Relaxed structures from a DFT study of these cases:
- W on In's site with added H near the interface of amorphous Al2O3 on bixbyite In2O3(001)
- W on In's site near the interface of amorphous Al2O3 on bixbyite In2O3(001)

They can include metastable forms and reference structures, such as a clean host or a free molecule. Learned potentials proposed many of the starting structures, and made any amorphous part.

A periodic cell (Al44HIn47O138W, charge +3, net moment 1 μB), relaxed in r2SCAN:
231
Lattice="10.1571 0 0 0 10.1571 0 0 0 26.5713" pbc="T T T"
O 6.499 4.04 0.129
O 1.98 4.567 0.29
O 3.879 9.494 0.349
In 2.685 7.79 0.924
In 0.079 4.995 1.043
In 0.214 9.845 1.038
In 7.882 2.71 1.097
In 7.589 7.768 1.11
In 5.297 0.594 1.224
In 2.705 2.805 1.205
In 5.332 5.44 1.226
O 9.317 1.249 2.096
O 6.305 9.113 2.124
O 4.195 4.055 2.239
O 1.176 6.448 2.151
O 3.992 6.806 2.327
O 1.706 9.179 2.412
O 3.66 1.355 2.539
O 8.748 4.149 2.486
O 6.78 6.352 2.518
O 9.056 8.664 2.472
O 6.504 1.757 2.626
O 1.385 3.628 2.683
In 7.818 0.132 3.283
In 2.637 5.259 3.273
In 9.968 2.693 3.639
In 0.461 7.777 3.625
In 5.503 7.774 3.618
In 4.902 2.685 3.73
In 2.644 0.179 3.95
In 7.784 5.239 4.028
O 3.999 8.746 4.737
O 1.329 1.736 4.844
O 6.418 3.7 4.813
O 9.101 6.816 4.848
O 6.779 9.213 4.848
O 8.722 1.285 4.861
O 3.62 4.154 4.923
O 1.719 6.349 4.89
O 6.307 6.454 5.236
O 1.236 9.126 5.205
O 4.072 1.361 5.285
O 9.196 4.039 5.29
In 2.676 7.798 6.15
In 0.129 0.523 6.159
In 2.665 2.722 6.21
In 7.736 2.686 6.168
In 5.184 4.916 6.18
In 0.156 5.588 6.202
In 7.723 7.793 6.165
In 5.21 9.976 6.153
O 9.145 9.17 7.13
O 6.3 1.36 7.18
O 4.1 6.46 7.189
O 1.242 4.079 7.328
O 6.74 4.106 7.527
O 3.631 9.214 7.533
O 1.668 1.295 7.591
O 1.347 6.857 7.628
O 6.405 8.747 7.619
O 9.044 1.752 7.668
O 3.967 3.691 7.713
O 8.748 6.401 7.664
In 7.712 0.162 8.371
In 2.684 5.308 8.395
In 9.988 7.912 8.614
In 0.428 2.681 8.723
In 5.526 2.688 8.727
In 4.866 7.806 8.706
In 7.67 5.228 8.997
In 2.679 0.182 9.06
O 6.454 6.816 9.846
O 6.777 1.274 9.937
O 3.976 1.754 9.933
O 9.166 3.811 9.934
O 1.312 8.781 9.913
O 8.707 9.157 9.918
O 3.636 6.388 9.961
O 1.54 4.358 10.173
O 6.377 4.057 10.292
O 4.113 9.176 10.288
O 1.209 1.435 10.361
O 9.497 6.473 10.509
H 9.948 7.151 11.044
In 7.764 2.691 11.229
In 5.175 0.572 11.327
In 5.234 5.585 11.28
In 2.749 7.875 11.284
In 7.575 7.91 11.302
In 0.104 10.019 11.32
In 2.679 2.612 11.41
W 0.191 4.822 11.383
O 4.069 4.037 12.148
O 6.22 9.188 12.287
O 9.146 1.434 12.389
O 8.881 4.359 12.45
O 1.142 6.272 12.354
O 6.411 1.877 12.621
O 6.793 6.365 12.592
O 9.092 8.744 12.601
O 1.246 3.633 12.691
O 4.015 6.879 12.675
O 1.672 9.116 12.669
O 3.609 1.276 12.856
In 2.768 5.289 13.426
In 7.624 0.165 13.494
In 4.913 2.703 13.92
In 0.397 7.728 13.873
In 10.014 2.64 14.017
In 5.49 7.729 14
In 7.83 5.344 14.181
In 2.569 0.013 14.326
O 3.75 4.166 14.809
O 8.896 6.992 14.865
O 7 8.923 14.887
O 4.167 9.017 15.023
O 1.088 1.369 15.092
O 6.719 3.559 15.081
O 8.696 1.14 15.204
O 5.848 1.179 15.158
O 9.344 4.195 15.22
O 6.048 6.084 15.234
O 2.127 6.306 15.214
O 1.105 8.914 15.451
Al 7.25 1.992 15.81
Al 8.019 8.078 15.995
Al 0.012 0.147 16.149
Al 4.8 0.118 16.108
O 3.377 1.173 16.219
Al 6.06 4.721 16.316
Al 3.048 4.865 16.313
O 1.56 3.835 16.357
Al 0.015 4.739 16.709
Al 1.679 7.237 16.722
Al 1.948 2.08 16.764
O 9.144 9.063 16.953
O 4.634 4.062 17.108
O 0.097 6.464 17.159
O 7.518 4.841 17.386
O 7.068 7.55 17.351
O 7.284 2.052 17.549
O 0.665 1.064 17.551
O 2.838 6.069 17.631
O 5.608 9.869 17.576
O 1.466 8.468 18.027
O 9.774 3.889 18.291
O 2.465 2.805 18.439
Al 7.623 6.287 18.425
Al 9.874 8.149 18.417
Al 8.016 3.412 18.467
Al 4.194 3.195 18.587
Al 5.869 8.263 18.598
Al 6.508 0.796 18.733
O 4.143 7.968 18.941
Al 0.773 0.713 19.313
O 5.008 1.788 19.361
Al 1.108 3.599 19.363
Al 3.348 6.201 19.417
O 6.231 6.584 19.4
Al 2.619 8.713 19.358
O 8.929 6.945 19.458
O 6.833 9.394 19.605
O 9.755 9.546 19.626
O 2.476 0.27 19.75
O 6.929 3.924 19.718
O 4.297 4.564 19.664
O 7.726 1.468 19.996
O 0.323 2.209 20.184
O 1.887 4.9 20.24
O 2.116 7.33 20.304
Al 5.958 5.332 20.621
Al 8.243 9.845 20.677
Al 3.96 1.012 20.785
Al 6.524 2.579 20.93
O 4.311 6.274 21.212
Al 8.591 6.793 21.28
Al 3.728 4.241 21.443
O 3.127 2.484 21.509
Al 9.318 2.29 21.609
O 5.574 1.23 21.726
O 7.329 5.688 21.746
Al 1.679 6.174 21.653
O 5.479 3.95 21.797
O 7.92 8.382 21.804
O 3.759 9.507 21.766
O 9.186 0.555 22.017
O 10.073 6.123 22.016
O 7.799 2.967 22.099
Al 4.012 7.729 22.2
O 0.191 3.408 22.535
O 2.528 4.688 22.696
Al 1.87 2.872 22.84
O 1.509 0.99 22.943
O 2.421 7.364 22.863
Al 6.965 4.243 23.096
Al 2.949 0.005 23.199
Al 6.963 8.304 23.348
Al 0.024 0.086 23.402
Al 9.976 4.971 23.422
Al 5.751 1.193 23.478
O 5.239 7.749 23.495
O 0.127 8.581 23.952
O 6.92 10.031 23.98
O 4.124 0.937 24.115
O 6.191 2.738 24.162
O 8.452 4.674 24.182
O 6.137 5.395 24.176
O 7.967 7.381 24.44
Al 1.772 7.721 24.533
O 1.7 3.17 24.624
O 0.873 5.894 24.577
O 2.507 9.369 24.658
O 9.511 1.07 24.781
Al 4.853 6.387 24.885
Al 2.354 4.9 25.169
O 4.135 4.615 25.345
Al 7.506 5.801 25.262
Al 7.943 0.367 25.369
O 3.153 6.834 25.448
Al 9.466 7.782 25.388
Al 0.487 2.267 25.566
Al 5.293 3.289 25.567
Al 3.243 0.491 25.741
O 6.039 6.759 26.293
O 0.888 8.09 26.333
O 8.626 9.16 26.307
O 4.239 2.027 26.43
O 1.606 1.187 26.532
O 6.965 1.181 26.523
O 8.803 6.351 26.547
O 9.616 3.237 26.567

A periodic cell (Al44HIn47O138W, charge +3, net moment 1 μB), relaxed in r2SCAN:
231
Lattice="10.1571 0 0 0 10.1571 0 0 0 26.5713" pbc="T T T"
O 6.508 4.034 0.131
O 1.994 4.55 0.299
O 3.893 9.487 0.353
In 2.7 7.784 0.932
In 0.229 9.841 1.045
In 7.896 2.705 1.101
In 0.093 4.982 1.06
In 7.606 7.763 1.117
In 5.311 0.588 1.23
In 2.718 2.794 1.222
In 5.352 5.436 1.241
O 9.331 1.247 2.097
O 6.318 9.106 2.126
O 4.209 4.049 2.245
O 1.198 6.441 2.152
O 4.008 6.801 2.333
O 1.722 9.175 2.413
O 3.674 1.347 2.546
O 8.757 4.141 2.49
O 6.796 6.349 2.522
O 9.073 8.663 2.468
O 6.516 1.754 2.627
O 1.395 3.624 2.693
In 7.83 0.128 3.288
In 2.653 5.254 3.289
In 0.475 7.768 3.625
In 5.516 7.771 3.631
In 4.918 2.681 3.741
In 9.978 2.685 3.653
In 2.656 0.172 3.96
In 7.794 5.233 4.036
O 4.007 8.742 4.749
O 6.43 3.695 4.827
O 9.111 6.81 4.822
O 6.791 9.211 4.849
O 8.729 1.278 4.864
O 1.336 1.722 4.853
O 3.637 4.151 4.93
O 1.729 6.343 4.902
O 6.315 6.452 5.238
O 1.244 9.115 5.201
O 4.083 1.357 5.29
O 9.206 4.031 5.293
In 0.128 0.494 6.164
In 2.674 2.721 6.212
In 7.746 2.686 6.186
In 5.202 4.916 6.198
In 0.154 5.588 6.208
In 2.674 7.798 6.167
In 7.747 7.792 6.165
In 5.222 9.975 6.162
O 6.306 1.363 7.193
O 4.102 6.46 7.195
O 9.17 9.144 7.165
O 1.245 4.065 7.335
O 3.636 9.216 7.543
O 1.687 1.277 7.584
O 6.758 4.115 7.555
O 8.736 6.398 7.602
O 1.341 6.847 7.648
O 6.415 8.747 7.613
O 9.054 1.721 7.651
O 3.973 3.694 7.721
In 7.721 0.147 8.381
In 2.686 5.312 8.397
In 0.44 2.635 8.7
In 5.538 2.699 8.743
In 4.875 7.809 8.703
In 9.964 7.846 8.687
In 7.682 5.272 9.028
In 2.693 0.199 9.072
O 6.771 1.264 9.943
O 9.155 3.669 9.921
O 6.406 6.835 9.862
O 1.327 8.774 9.924
O 8.72 9.16 9.938
O 3.979 1.792 9.969
O 3.621 6.401 9.979
O 1.522 4.391 10.167
O 6.373 4.062 10.32
O 4.141 9.212 10.276
O 1.232 1.449 10.373
O 9.221 6.273 10.371
In 7.741 2.669 11.244
W 0.055 4.836 11.216
In 5.184 0.58 11.347
In 5.215 5.592 11.29
In 7.647 7.847 11.3
In 2.812 7.946 11.292
In 0.12 10.018 11.324
In 2.667 2.675 11.427
H 0.442 7.134 11.615
O 4.071 4.065 12.235
O 0.895 6.465 12.165
O 6.238 9.161 12.27
O 9.165 1.441 12.387
O 8.86 4.327 12.462
O 6.756 6.377 12.61
O 9.093 8.762 12.631
O 6.411 1.855 12.652
O 1.27 3.823 12.695
O 3.95 6.864 12.708
O 1.68 9.14 12.658
O 3.584 1.328 12.874
In 7.647 0.142 13.472
In 2.724 5.309 13.517
In 4.904 2.739 13.923
In 9.997 2.738 13.945
In 0.36 7.809 13.985
In 5.471 7.751 13.996
In 7.823 5.373 14.168
In 2.519 0.082 14.329
O 3.78 4.248 14.902
O 8.824 7.034 14.9
O 6.939 8.986 14.916
O 1.834 6.559 14.987
O 4.121 9.035 15.007
O 1.057 1.528 15.09
O 6.717 3.577 15.071
O 5.779 1.231 15.195
O 8.659 1.16 15.196
O 9.322 4.228 15.222
O 6.035 6.106 15.252
O 1 9.152 15.404
Al 7.216 2 15.802
Al 7.963 8.126 16.007
Al 4.764 0.117 16.108
Al 10.071 0.243 16.138
O 3.33 1.169 16.229
Al 6.088 4.733 16.312
O 1.555 3.876 16.351
Al 3.167 4.613 16.511
Al 1.893 2.079 16.725
Al 10.144 4.739 16.704
Al 1.694 7.147 16.71
O 9.11 9.089 16.967
O 4.743 3.954 17.174
O 0.105 6.449 17.175
O 7.535 4.844 17.394
O 7.044 7.547 17.357
O 7.291 2.037 17.547
O 2.9 6.029 17.533
O 0.628 1.096 17.56
O 5.585 9.861 17.579
O 1.493 8.428 17.964
O 9.772 3.873 18.283
O 2.494 2.852 18.386
Al 7.633 6.296 18.423
Al 9.887 8.149 18.381
Al 8.015 3.402 18.459
Al 5.863 8.249 18.594
Al 6.528 0.768 18.724
Al 4.236 3.129 18.652
O 4.14 7.924 18.915
Al 0.78 0.709 19.31
Al 1.11 3.602 19.341
Al 2.623 8.702 19.312
O 5.027 1.73 19.392
Al 3.352 6.184 19.423
O 6.238 6.563 19.403
O 8.94 6.951 19.447
O 6.846 9.37 19.596
O 9.784 9.528 19.616
O 2.489 0.258 19.722
O 6.921 3.886 19.716
O 4.298 4.54 19.676
O 7.744 1.439 19.998
O 0.353 2.209 20.181
O 1.875 4.935 20.169
O 2.127 7.338 20.288
Al 5.983 5.313 20.623
Al 8.264 9.825 20.67
Al 3.982 0.977 20.806
Al 6.55 2.547 20.942
O 4.321 6.262 21.208
Al 8.609 6.785 21.272
O 3.151 2.47 21.5
Al 3.767 4.224 21.461
Al 9.341 2.276 21.607
Al 1.689 6.172 21.634
O 5.595 1.21 21.746
O 7.356 5.668 21.736
O 5.505 3.935 21.806
O 7.933 8.371 21.802
O 3.769 9.497 21.769
O 9.215 0.539 22.006
O 10.089 6.115 22.009
O 7.822 2.949 22.101
Al 4.026 7.717 22.202
O 0.205 3.4 22.527
O 2.522 4.678 22.644
Al 1.881 2.864 22.83
O 1.528 0.983 22.941
O 2.433 7.354 22.856
Al 6.991 4.227 23.104
Al 2.964 10.152 23.208
Al 0.042 0.077 23.403
Al 9.998 4.963 23.419
Al 6.98 8.295 23.351
Al 5.77 1.18 23.496
O 5.255 7.739 23.49
O 0.143 8.572 23.953
O 6.941 10.02 23.986
O 4.139 0.928 24.122
O 6.211 2.729 24.169
O 8.474 4.667 24.182
O 6.16 5.389 24.172
O 7.986 7.372 24.441
Al 1.787 7.708 24.534
O 1.713 3.172 24.614
O 0.897 5.883 24.571
O 2.522 9.357 24.662
O 9.529 1.067 24.776
Al 4.87 6.371 24.887
Al 2.366 4.895 25.187
O 4.145 4.6 25.316
Al 7.525 5.795 25.265
Al 7.963 0.362 25.375
Al 9.482 7.778 25.394
O 3.169 6.82 25.45
Al 0.504 2.266 25.566
Al 5.304 3.28 25.572
Al 3.255 0.484 25.749
O 6.053 6.746 26.293
O 0.906 8.08 26.332
O 8.644 9.155 26.309
O 4.251 2.021 26.435
O 1.621 1.183 26.53
O 6.979 1.176 26.523
O 8.82 6.344 26.55
O 9.629 3.234 26.566

A periodic cell (Al44HIn47O138W, charge +4), relaxed in HSE06:
231
Lattice="10.1571 0 0 0 10.1571 0 0 0 26.5713" pbc="T T T"
O 9.621 3.239 0.009
O 6.471 4.004 0.18
O 1.984 4.541 0.303
O 3.889 9.506 0.368
In 2.708 7.8 0.932
In 7.894 2.704 1.107
In 0.092 4.986 1.058
In 7.618 7.77 1.126
In 0.233 9.85 1.058
In 5.318 0.592 1.231
In 2.728 2.8 1.228
In 5.365 5.44 1.256
O 9.332 1.246 2.114
O 6.329 9.108 2.134
O 1.19 6.433 2.168
O 4.208 4.064 2.266
O 4.012 6.806 2.331
O 1.72 9.176 2.423
O 8.767 4.14 2.502
O 6.806 6.356 2.537
O 9.076 8.666 2.492
O 3.684 1.355 2.556
O 6.518 1.744 2.64
O 1.411 3.618 2.707
In 7.835 0.132 3.293
In 2.654 5.254 3.283
In 9.991 2.684 3.646
In 0.481 7.77 3.627
In 5.527 7.774 3.623
In 4.925 2.685 3.738
In 2.669 0.173 3.952
In 7.808 5.233 4.039
O 4.027 8.743 4.747
O 6.441 3.695 4.835
O 8.747 1.28 4.874
O 1.35 1.721 4.857
O 3.649 4.151 4.95
O 1.745 6.343 4.902
O 9.128 6.806 4.865
O 6.802 9.208 4.862
O 1.266 9.117 5.205
O 4.098 1.356 5.292
O 9.214 4.037 5.304
O 6.338 6.448 5.25
In 2.699 7.798 6.146
In 5.235 9.973 6.149
In 0.151 0.503 6.153
In 2.691 2.711 6.205
In 7.762 2.683 6.174
In 5.217 4.912 6.188
In 0.179 5.582 6.2
In 7.753 7.79 6.167
O 9.182 9.152 7.143
O 6.323 1.354 7.19
O 4.129 6.458 7.202
O 1.262 4.066 7.338
O 3.666 9.211 7.54
O 1.695 1.288 7.595
O 6.763 4.096 7.568
O 1.367 6.847 7.626
O 6.437 8.737 7.63
O 9.064 1.735 7.669
O 3.988 3.683 7.736
O 8.777 6.399 7.699
In 7.739 0.152 8.348
In 2.701 5.307 8.351
In 10.023 7.892 8.64
In 0.449 2.651 8.707
In 5.544 2.668 8.729
In 4.888 7.812 8.699
In 7.703 5.228 9.02
In 2.711 0.188 9.056
O 6.779 1.233 9.938
O 6.441 6.808 9.897
O 1.35 8.803 9.876
O 8.752 9.162 9.901
O 4.001 1.753 9.979
O 9.21 3.727 9.978
O 3.614 6.378 9.954
O 1.492 4.385 10.169
O 6.415 4.052 10.334
O 4.126 9.161 10.294
O 1.234 1.441 10.371
O 9.349 6.29 10.553
In 7.77 2.614 11.215
In 5.146 5.548 11.216
In 7.667 7.921 11.242
In 5.184 0.523 11.343
W 0.156 4.925 11.304
In 2.743 7.871 11.269
In 0.145 9.986 11.304
In 2.67 2.616 11.431
H 7.58 5.448 11.969
O 4.034 4.052 12.208
O 1.146 6.284 12.197
O 6.233 9.079 12.293
O 9.158 1.415 12.373
O 8.933 4.32 12.448
O 6.999 6.066 12.443
O 6.406 1.811 12.63
O 9.071 8.776 12.602
O 1.694 9.116 12.63
O 1.23 3.73 12.657
O 4.086 6.857 12.68
O 3.579 1.304 12.887
In 7.65 0.118 13.471
In 2.731 5.337 13.49
In 4.89 2.718 13.912
In 9.989 2.684 13.935
In 0.386 7.769 13.872
In 5.363 7.821 14.108
In 2.47 0.087 14.338
In 7.875 5.336 14.334
O 8.837 7.055 14.845
O 3.773 4.258 14.875
O 6.928 8.959 14.902
O 1.854 6.585 14.972
O 1.036 1.527 15.103
O 6.693 3.571 15.073
O 4.055 9.072 15.073
O 8.628 1.148 15.181
O 5.751 1.23 15.198
O 9.333 4.156 15.241
O 6.029 6.089 15.171
O 0.909 9.163 15.301
Al 7.193 1.988 15.808
Al 7.978 8.121 15.996
Al 10.052 0.231 16.13
Al 4.718 0.165 16.151
O 3.3 1.205 16.23
O 1.544 3.858 16.341
Al 6.032 4.731 16.303
Al 3.142 4.599 16.493
Al 1.862 2.077 16.748
Al 10.143 4.693 16.725
Al 1.656 7.096 16.711
O 9.097 9.083 16.968
O 0.069 6.403 17.135
O 4.705 3.946 17.164
O 7.024 7.531 17.32
O 7.498 4.844 17.365
O 7.27 2.033 17.546
O 2.878 6.008 17.518
O 0.608 1.077 17.559
O 5.569 9.87 17.583
O 1.462 8.401 17.936
O 9.746 3.857 18.29
O 2.462 2.852 18.394
Al 7.622 6.295 18.407
Al 9.863 8.176 18.395
Al 7.986 3.397 18.457
Al 5.852 8.249 18.586
Al 6.505 0.774 18.739
Al 4.203 3.133 18.662
O 4.123 7.917 18.881
Al 0.77 0.716 19.319
Al 2.607 8.695 19.284
O 4.997 1.731 19.386
Al 1.092 3.605 19.363
Al 3.336 6.184 19.424
O 6.229 6.569 19.384
O 8.926 6.961 19.429
O 6.843 9.369 19.581
O 9.771 9.541 19.619
O 2.473 0.245 19.708
O 6.904 3.898 19.709
O 4.283 4.548 19.672
O 7.716 1.446 20
O 0.336 2.212 20.187
O 1.86 4.95 20.155
O 2.12 7.346 20.276
Al 5.973 5.331 20.622
Al 8.25 9.838 20.674
Al 3.971 0.985 20.815
Al 6.54 2.567 20.95
O 4.312 6.278 21.195
Al 8.602 6.798 21.268
O 3.138 2.479 21.494
Al 3.761 4.23 21.457
Al 9.335 2.285 21.624
Al 1.688 6.184 21.631
O 5.582 1.232 21.748
O 7.349 5.684 21.724
O 5.498 3.954 21.803
O 7.924 8.383 21.798
O 3.762 9.514 21.776
O 9.21 0.548 22.01
O 10.087 6.131 22
O 7.816 2.966 22.101
Al 4.022 7.728 22.203
O 0.2 3.415 22.524
O 2.512 4.687 22.627
Al 1.873 2.877 22.832
O 1.525 0.996 22.95
O 2.432 7.363 22.853
Al 6.992 4.246 23.108
Al 2.963 0.011 23.217
Al 0.041 0.091 23.411
Al 10.009 4.983 23.415
Al 6.973 8.318 23.352
Al 5.763 1.202 23.5
O 5.256 7.745 23.486
O 0.153 8.591 23.966
O 6.935 10.04 23.99
O 4.135 0.945 24.129
O 6.205 2.748 24.175
O 8.48 4.704 24.173
O 6.168 5.404 24.183
O 7.989 7.417 24.447
Al 1.795 7.717 24.536
O 1.698 3.191 24.612
O 0.91 5.897 24.568
O 2.531 9.366 24.668
O 9.526 1.078 24.783
Al 4.871 6.374 24.899
Al 2.362 4.903 25.198
Al 7.538 5.843 25.246
O 4.141 4.612 25.311
Al 7.963 0.37 25.38
Al 9.492 7.808 25.406
O 3.173 6.832 25.465
Al 0.501 2.28 25.575
Al 5.296 3.289 25.581
Al 3.252 0.496 25.757
O 6.063 6.74 26.305
O 0.913 8.099 26.349
O 8.653 9.174 26.33
O 4.245 2.027 26.444
O 1.616 1.198 26.54
O 6.983 1.174 26.537
O 8.825 6.366 26.549

A periodic cell (Al44HIn47O138W, charge +4), relaxed in HSE06:
231
Lattice="10.1571 0 0 0 10.1571 0 0 0 26.5713" pbc="T T T"
O 9.617 3.229 0.009
O 6.465 3.995 0.181
O 1.98 4.533 0.302
O 3.883 9.503 0.367
In 2.704 7.797 0.93
In 7.889 2.699 1.108
In 0.087 4.979 1.056
In 7.612 7.766 1.122
In 0.228 9.847 1.058
In 5.311 0.589 1.23
In 2.72 2.793 1.227
In 5.359 5.434 1.252
O 9.327 1.244 2.119
O 6.323 9.105 2.129
O 1.182 6.431 2.164
O 4.2 4.061 2.261
O 4.005 6.802 2.327
O 1.712 9.175 2.426
O 8.76 4.138 2.5
O 6.798 6.355 2.531
O 9.068 8.666 2.486
O 3.674 1.352 2.558
O 6.508 1.741 2.64
O 1.403 3.611 2.707
In 7.828 0.132 3.291
In 2.644 5.252 3.278
In 0.473 7.77 3.623
In 5.514 7.776 3.616
In 4.913 2.684 3.737
In 9.98 2.685 3.651
In 2.654 0.176 3.958
In 7.798 5.235 4.035
O 4.014 8.747 4.741
O 6.428 3.699 4.828
O 8.734 1.282 4.88
O 1.334 1.724 4.876
O 3.634 4.154 4.943
O 1.732 6.346 4.898
O 9.115 6.812 4.855
O 6.79 9.214 4.855
O 6.323 6.457 5.24
O 1.248 9.123 5.212
O 4.08 1.362 5.298
O 9.202 4.039 5.302
In 2.685 7.8 6.144
In 5.226 9.978 6.143
In 0.132 0.507 6.168
In 2.672 2.723 6.21
In 7.746 2.69 6.175
In 5.2 4.923 6.175
In 0.165 5.587 6.196
In 7.739 7.799 6.159
O 6.307 1.361 7.192
O 4.112 6.463 7.196
O 9.16 9.163 7.161
O 1.246 4.079 7.347
O 3.658 9.213 7.525
O 1.667 1.307 7.633
O 6.742 4.112 7.551
O 1.348 6.851 7.627
O 6.423 8.751 7.622
O 9.043 1.744 7.683
O 3.96 3.694 7.724
O 8.748 6.399 7.662
In 7.716 0.158 8.37
In 2.691 5.322 8.368
In 9.983 7.872 8.637
In 0.413 2.687 8.717
In 5.515 2.691 8.707
In 4.885 7.809 8.696
In 2.715 0.187 9.033
In 7.655 5.27 9.008
O 1.352 8.805 9.838
O 6.756 1.282 9.94
O 6.441 6.84 9.881
O 8.716 9.135 9.932
O 3.954 1.77 9.964
O 9.155 3.779 9.971
O 3.629 6.381 9.96
O 1.453 4.41 10.195
O 6.336 4.088 10.291
O 4.113 9.181 10.276
O 1.138 1.497 10.454
O 9.367 6.367 10.471
In 7.687 2.742 11.191
In 5.168 0.562 11.325
W 0.105 5.02 11.302
In 5.204 5.609 11.295
In 2.75 7.873 11.253
In 7.613 7.902 11.337
In 0.141 9.871 11.262
In 2.684 2.674 11.433
H 10.111 1.989 11.609
O 9.392 1.705 12.221
O 4.084 4.055 12.234
O 1.067 6.338 12.224
O 6.173 9.159 12.291
O 8.926 4.432 12.446
O 6.499 1.84 12.644
O 6.759 6.382 12.607
O 1.669 9.112 12.607
O 1.256 3.778 12.683
O 3.953 6.854 12.688
O 9.009 8.942 12.667
O 3.613 1.321 12.86
In 2.697 5.328 13.511
In 7.478 0.102 13.584
In 4.897 2.74 13.923
In 0.373 7.791 13.897
In 10.076 2.817 14.05
In 5.406 7.701 14.027
In 7.791 5.398 14.187
In 2.514 0.067 14.306
O 8.831 7.058 14.821
O 3.716 4.215 14.885
O 1.82 6.57 14.994
O 6.866 8.899 14.971
O 4.103 9.043 14.982
O 5.819 1.189 15.14
O 8.653 1.184 15.103
O 1.068 1.515 15.088
O 6.674 3.575 15.059
O 9.254 4.237 15.249
O 6.021 6.079 15.264
O 0.958 9.169 15.299
Al 7.222 2.02 15.781
Al 7.98 8.084 16.008
Al 4.773 0.104 16.089
Al 10.081 0.223 16.105
O 3.352 1.181 16.183
O 1.495 3.848 16.327
Al 6.082 4.717 16.342
Al 3.126 4.567 16.511
Al 1.9 2.054 16.724
Al 10.09 4.712 16.743
Al 1.655 7.077 16.723
O 9.111 9.086 16.934
O 4.721 3.939 17.16
O 0.045 6.424 17.162
O 7.533 4.812 17.41
O 7.077 7.517 17.371
O 0.636 1.067 17.539
O 7.278 2.023 17.518
O 2.858 5.977 17.536
O 5.58 9.848 17.564
O 1.469 8.391 17.936
O 9.752 3.842 18.306
O 2.49 2.862 18.353
Al 7.64 6.264 18.448
Al 9.862 8.151 18.376
Al 7.999 3.344 18.501
Al 5.868 8.233 18.59
Al 6.504 0.765 18.714
Al 4.231 3.129 18.656
O 4.134 7.897 18.875
Al 0.778 0.695 19.301
Al 1.109 3.59 19.348
Al 2.619 8.678 19.278
O 5.005 1.716 19.377
Al 3.34 6.166 19.425
O 6.239 6.562 19.408
O 8.942 6.948 19.455
O 6.838 9.381 19.588
O 9.767 9.53 19.595
O 2.483 0.232 19.697
O 6.894 3.892 19.717
O 4.29 4.535 19.675
O 7.736 1.474 19.954
O 0.359 2.192 20.176
O 1.869 4.931 20.157
O 2.13 7.332 20.276
Al 5.974 5.323 20.638
Al 8.259 9.825 20.661
Al 3.979 0.971 20.807
Al 6.543 2.56 20.948
O 4.315 6.263 21.202
Al 8.611 6.787 21.281
O 3.145 2.463 21.49
Al 3.764 4.216 21.458
Al 9.346 2.276 21.61
Al 1.694 6.17 21.631
O 5.595 1.218 21.739
O 7.357 5.67 21.736
O 5.5 3.941 21.812
O 7.928 8.376 21.796
O 3.765 9.504 21.772
O 9.211 0.539 21.992
O 10.095 6.119 22.008
O 7.824 2.95 22.096
Al 4.023 7.718 22.203
O 0.204 3.406 22.514
O 2.516 4.672 22.628
Al 1.876 2.866 22.829
O 1.522 0.987 22.944
O 2.434 7.353 22.852
Al 7 4.231 23.111
Al 2.962 0.003 23.211
Al 6.974 8.31 23.349
Al 0.036 0.084 23.403
Al 10.016 4.969 23.417
Al 5.764 1.192 23.495
O 5.259 7.733 23.483
O 0.153 8.585 23.961
O 6.934 10.031 23.987
O 4.133 0.941 24.121
O 6.211 2.735 24.175
O 8.486 4.69 24.176
O 6.171 5.39 24.186
O 7.991 7.408 24.442
Al 1.796 7.71 24.534
O 1.691 3.184 24.608
O 0.912 5.89 24.57
O 2.534 9.358 24.662
O 9.52 1.073 24.773
Al 4.873 6.363 24.896
Al 2.361 4.896 25.198
Al 7.542 5.835 25.244
O 4.139 4.602 25.306
Al 7.959 0.366 25.378
Al 9.492 7.803 25.402
O 3.175 6.824 25.464
Al 0.495 2.272 25.571
Al 5.296 3.281 25.577
Al 3.249 0.49 25.752
O 6.063 6.733 26.302
O 0.913 8.095 26.345
O 8.652 9.169 26.325
O 4.24 2.02 26.44
O 1.61 1.19 26.536
O 6.981 1.167 26.538
O 8.825 6.361 26.547
